Relaxed crystal structures

MgMoB4 (P6/mmm), relaxed in r2SCAN+rVV10:
{"group": "P6/mmm", "cell": {"a": 2.997, "c": 6.956}, "sites": [["Mg", "1a", 0, 0, 0], ["Mo", "1b", 0, 0, 0.5], ["B", "4h", "1/3", "2/3", 0.2575]]}

ThReB4 (Cmmm), relaxed in r2SCAN+rVV10:
{"group": "Cmmm", "cell": {"a": 7.466, "b": 9.555, "c": 3.732}, "sites": [["Th", "4i", 0, 0.1986, 0], ["Re", "4g", 0.3183, 0, 0], ["B", "4h", 0.1303, 0, 0.5], ["B", "4j", 0, 0.4109, 0.5], ["B", "8q", 0.2187, 0.3449, 0.5]]}

ThOsB4 (Cmmm), no spin, relaxed in r2SCAN+rVV10:
{"group": "Cmmm", "cell": {"a": 7.473, "b": 9.585, "c": 3.676}, "sites": [["Th", "4i", 0, 0.2007, 0], ["Os", "4g", 0.3103, 0, 0], ["B", "4h", 0.1272, 0, 0.5], ["B", "4j", 0, 0.4112, 0.5], ["B", "8q", 0.2191, 0.3443, 0.5]]}

YNiB4 (I4/mmm), relaxed in r2SCAN+rVV10:
{"group": "I4/mmm", "cell": {"a": 7.497, "c": 8.497}, "sites": [["Y", "4d", 0, 0.5, 0.25], ["Y", "4e", 0, 0, 0.2964], ["Ni", "8i", 0.2272, 0, 0], ["B", "16l", 0.2235, 0.3881, 0], ["B", "16m", 0.2328, 0.2328, 0.1525]]}

UReB4 (Pbam), relaxed in r2SCAN+rVV10:
{"group": "Pbam", "cell": {"a": 5.924, "b": 11.499, "c": 3.613}, "sites": [["U", "4g", 0.1262, 0.1494, 0], ["Re", "4g", 0.1381, 0.4062, 0], ["B", "4h", 0.027, 0.6918, 0.5], ["B", "4h", 0.1149, 0.5465, 0.5], ["B", "4h", 0.1331, 0.9671, 0.5], ["B", "4h", 0.2121, 0.8117, 0.5]]}

CeNiB4 (I4/mmm), relaxed in r2SCAN+rVV10:
{"group": "I4/mmm", "cell": {"a": 7.582, "c": 8.559}, "sites": [["Ce", "4d", 0, 0.5, 0.25], ["Ce", "4e", 0, 0, 0.2985], ["Ni", "8i", 0.2265, 0, 0], ["B", "16l", 0.2246, 0.3884, 0], ["B", "16m", 0.2335, 0.2335, 0.1526]]}

LuAlB4 (Cmmm), relaxed in r2SCAN+rVV10:
{"group": "Cmmm", "cell": {"a": 7.255, "b": 9.238, "c": 3.481}, "sites": [["Lu", "4i", 0, 0.1997, 0], ["Al", "4g", 0.3198, 0, 0], ["B", "4h", 0.1208, 0, 0.5], ["B", "4j", 0, 0.407, 0.5], ["B", "8q", 0.223, 0.3401, 0.5]]}

LuCrB4 (Cmmm), no spin, relaxed in r2SCAN+rVV10:
{"group": "Cmmm", "cell": {"a": 7.159, "b": 9.221, "c": 3.363}, "sites": [["Lu", "4i", 0, 0.1988, 0], ["Cr", "4g", 0.3393, 0, 0], ["B", "4h", 0.1264, 0, 0.5], ["B", "4j", 0, 0.4077, 0.5], ["B", "8q", 0.2251, 0.343, 0.5]]}

YOsB4 (Pbam), relaxed in r2SCAN+rVV10:
{"group": "Pbam", "cell": {"a": 5.949, "b": 11.511, "c": 3.559}, "sites": [["Y", "4g", 0.1281, 0.1501, 0], ["Os", "4g", 0.1406, 0.4067, 0], ["B", "4h", 0.025, 0.6911, 0.5], ["B", "4h", 0.1123, 0.5466, 0.5], ["B", "4h", 0.1368, 0.97, 0.5], ["B", "4h", 0.2115, 0.8145, 0.5]]}

ThWB4 (Cmmm), relaxed in r2SCAN+rVV10:
{"group": "Cmmm", "cell": {"a": 7.501, "b": 9.636, "c": 3.756}, "sites": [["Th", "4i", 0, 0.1979, 0], ["W", "4g", 0.3289, 0, 0], ["B", "4h", 0.1289, 0, 0.5], ["B", "4j", 0, 0.41, 0.5], ["B", "8q", 0.2204, 0.3437, 0.5]]}

ThTaB4 (Cmmm), no spin, relaxed in r2SCAN+rVV10:
{"group": "Cmmm", "cell": {"a": 7.629, "b": 9.773, "c": 3.757}, "sites": [["Th", "4i", 0, 0.1992, 0], ["Ta", "4g", 0.3278, 0, 0], ["B", "4h", 0.1246, 0, 0.5], ["B", "4j", 0, 0.4093, 0.5], ["B", "8q", 0.222, 0.3424, 0.5]]}

UFeB4 (Pbam), relaxed in r2SCAN+rVV10:
{"group": "Pbam", "cell": {"a": 5.876, "b": 11.39, "c": 3.408}, "sites": [["U", "4g", 0.1261, 0.1504, 0], ["Fe", "4g", 0.1319, 0.4116, 0], ["B", "4h", 0.0258, 0.6911, 0.5], ["B", "4h", 0.1131, 0.546, 0.5], ["B", "4h", 0.1367, 0.9663, 0.5], ["B", "4h", 0.2175, 0.8139, 0.5]]}

YReB4 (Pbam), relaxed in r2SCAN+rVV10:
{"group": "Pbam", "cell": {"a": 5.957, "b": 11.523, "c": 3.602}, "sites": [["Y", "4g", 0.1261, 0.1502, 0], ["Re", "4g", 0.1323, 0.4132, 0], ["B", "4h", 0.0231, 0.6919, 0.5], ["B", "4h", 0.1138, 0.5473, 0.5], ["B", "4h", 0.1371, 0.9686, 0.5], ["B", "4h", 0.2133, 0.8155, 0.5]]}

YWB4 (Pbam), no spin, relaxed in r2SCAN+rVV10:
{"group": "Pbam", "cell": {"a": 6.022, "b": 11.637, "c": 3.613}, "sites": [["Y", "4g", 0.1272, 0.1494, 0], ["W", "4g", 0.1298, 0.416, 0], ["B", "4h", 0.024, 0.6931, 0.5], ["B", "4h", 0.1138, 0.5473, 0.5], ["B", "4h", 0.1339, 0.968, 0.5], ["B", "4h", 0.2138, 0.8138, 0.5]]}

YVB4 (Pbam), relaxed in r2SCAN+rVV10:
{"group": "Pbam", "cell": {"a": 5.998, "b": 11.61, "c": 3.43}, "sites": [["Y", "4g", 0.124, 0.1515, 0], ["V", "4g", 0.1268, 0.4173, 0], ["B", "4h", 0.0233, 0.6918, 0.5], ["B", "4h", 0.1145, 0.5473, 0.5], ["B", "4h", 0.1363, 0.9675, 0.5], ["B", "4h", 0.2145, 0.8146, 0.5]]}
